Relaxed surfaces of LaY3O6 (Ia-3)

Miller indices refer to the conventional cell with roughly a = 10.8 Å. A slab's termination, or an adsorbate's site, needn't be the most stable one. Unless it was free, the lattice is the bulk crystal's, which may come from another functional.

A (111) slab (16 La, 96 O and 48 Y atoms), relaxed in r2SCAN:
160
Lattice="15.2756 0 0 7.6378 13.229 0 0 0 27.1537" pbc="T T F"
O 5.712 3.215 7.93
O 9.636 3.34 7.93
O 7.565 6.675 7.93
O 7.918 0.035 8.284
O 3.709 6.354 8.284
O 11.286 6.84 8.284
O 11.256 0.075 8.419
O 2.075 3.443 8.419
O 15.434 6.792 8.417
O 9.582 9.71 8.419
O 13.441 9.696 8.417
O 16.952 9.97 8.417
La 7.638 4.41 8.506
La 15.373 4.473 8.839
Y 13.332 7.488 8.8
Y 17.4 7.802 8.8
La 11.462 10.908 8.839
La 18.991 11.077 8.839
Y 15.094 11.168 8.8
Y 6.094 1.268 8.881
Y 11.131 4.644 8.881
Y 5.689 7.318 8.881
Y 9.584 1.396 8.989
Y 4.055 4.231 8.989
Y 9.274 7.601 8.989
Y 13.099 0.935 9.302
Y 1.898 1.417 9.302
Y 7.916 10.877 9.302
O 14.996 2.075 9.389
O 21.256 11.95 9.389
O 9.574 12.434 9.389
O 13.217 5.243 9.629
O 19.403 8.825 9.629
O 13.207 12.391 9.629
O 4.045 1.837 9.757
O 11.662 2.585 9.757
O 7.206 8.808 9.757
O 7.589 2.343 9.988
O 9.452 5.401 9.988
O 5.873 5.485 9.988
O 17.089 7.653 10.963
O 13.359 7.832 10.963
O 15.379 10.973 10.963
O 15.609 4.46 11.192
O 11.333 10.71 11.192
O 18.884 11.288 11.192
O 9.674 0.819 11.28
O 3.51 4.441 11.28
O 9.729 7.969 11.28
O 13.376 0.818 11.493
O 1.658 1.236 11.493
O 7.879 11.175 11.493
Y 13.589 5.629 11.804
Y 18.882 8.953 11.804
Y 13.356 11.875 11.804
Y 15.015 2.383 11.868
Y 20.98 11.812 11.868
Y 9.831 12.263 11.868
La 15.276 8.819 12.041
La 3.852 2.236 12.07
La 11.413 2.218 12.07
La 7.649 8.775 12.07
Y 7.887 2.119 12.163
Y 5.53 5.339 12.163
Y 17.222 5.748 12.161
Y 9.497 5.77 12.163
Y 11.643 8.669 12.161
Y 16.962 12.041 12.161
O 5.951 3.169 12.595
O 9.555 3.569 12.595
O 7.407 6.491 12.595
O 11.645 6.35 12.691
O 19.23 6.91 12.691
O 14.952 13.198 12.691
O 13.279 3.623 12.791
O 20.774 9.688 12.791
O 11.774 13.147 12.791
O 15.167 6.649 13.09
O 17.209 9.81 13.09
O 13.45 9.999 13.09
O 15.384 2.17 14.064
O 9.463 12.05 14.064
O 20.979 12.238 14.064
O 17.272 5.197 14.363
O 11.14 8.901 14.363
O 17.414 12.36 14.363
O 11.321 1.909 14.463
O 3.631 2.47 14.463
O 7.961 8.85 14.463
O 7.868 2.329 14.559
O 5.72 5.25 14.559
O 9.325 5.65 14.559
Y 3.633 0.15 14.993
Y 5.779 3.049 14.991
Y 13.329 3.071 14.993
Y 9.746 3.48 14.991
Y 7.389 6.7 14.991
Y 5.952 10.008 14.993
La 0 0 15.113
La 7.627 0.044 15.084
La 3.863 6.602 15.084
La 11.424 6.583 15.084
Y 16.962 3.19 15.35
Y 15.536 6.437 15.286
Y 13.082 9.785 15.286
Y 9.557 10.173 15.35
Y 17.209 10.236 15.286
Y 19.307 13.095 15.35
O 13.618 7.583 15.66
O 17.175 8.002 15.66
O 15.034 10.873 15.66
O 5.547 0.851 15.874
O 11.765 4.378 15.874
O 5.601 8 15.874
O 14.942 4.359 15.962
O 19.305 10.761 15.962
O 11.58 11.338 15.962
O 1.916 0.987 16.191
O 13.462 1.166 16.191
O 7.535 11.076 16.191
O 9.403 3.335 17.166
O 5.824 3.419 17.166
O 7.686 6.476 17.166
O 8.07 0.012 17.397
O 3.613 6.235 17.397
O 11.23 6.983 17.397
O 17.334 3.577 17.525
O 9.706 9.658 17.525
O 18.786 13.224 17.525
O 15.555 6.745 17.765
O 13.339 9.615 17.765
O 16.933 10.099 17.765
Y 13.377 7.402 17.852
Y 17.452 7.884 17.852
Y 14.998 11.172 17.852
Y 6.001 1.218 18.164
Y 11.22 4.588 18.164
Y 5.692 7.423 18.164
Y 9.587 1.502 18.273
Y 4.145 4.176 18.273
La 15.178 4.347 18.315
Y 9.181 7.552 18.273
La 19.198 10.971 18.315
La 11.451 11.141 18.315
Y 13.151 1.018 18.354
Y 1.944 1.331 18.354
Y 7.819 10.88 18.354
La 7.638 4.41 18.648
O 15.117 2.028 18.736
O 13.201 5.376 18.735
O 19.295 8.744 18.735
O 21.236 12.078 18.736
O 13.331 12.338 18.735
O 9.473 12.352 18.736
O 3.99 1.98 18.87
O 11.566 2.465 18.87
O 7.357 8.784 18.87
O 7.71 2.145 19.224
O 5.64 5.48 19.224
O 9.563 5.605 19.224
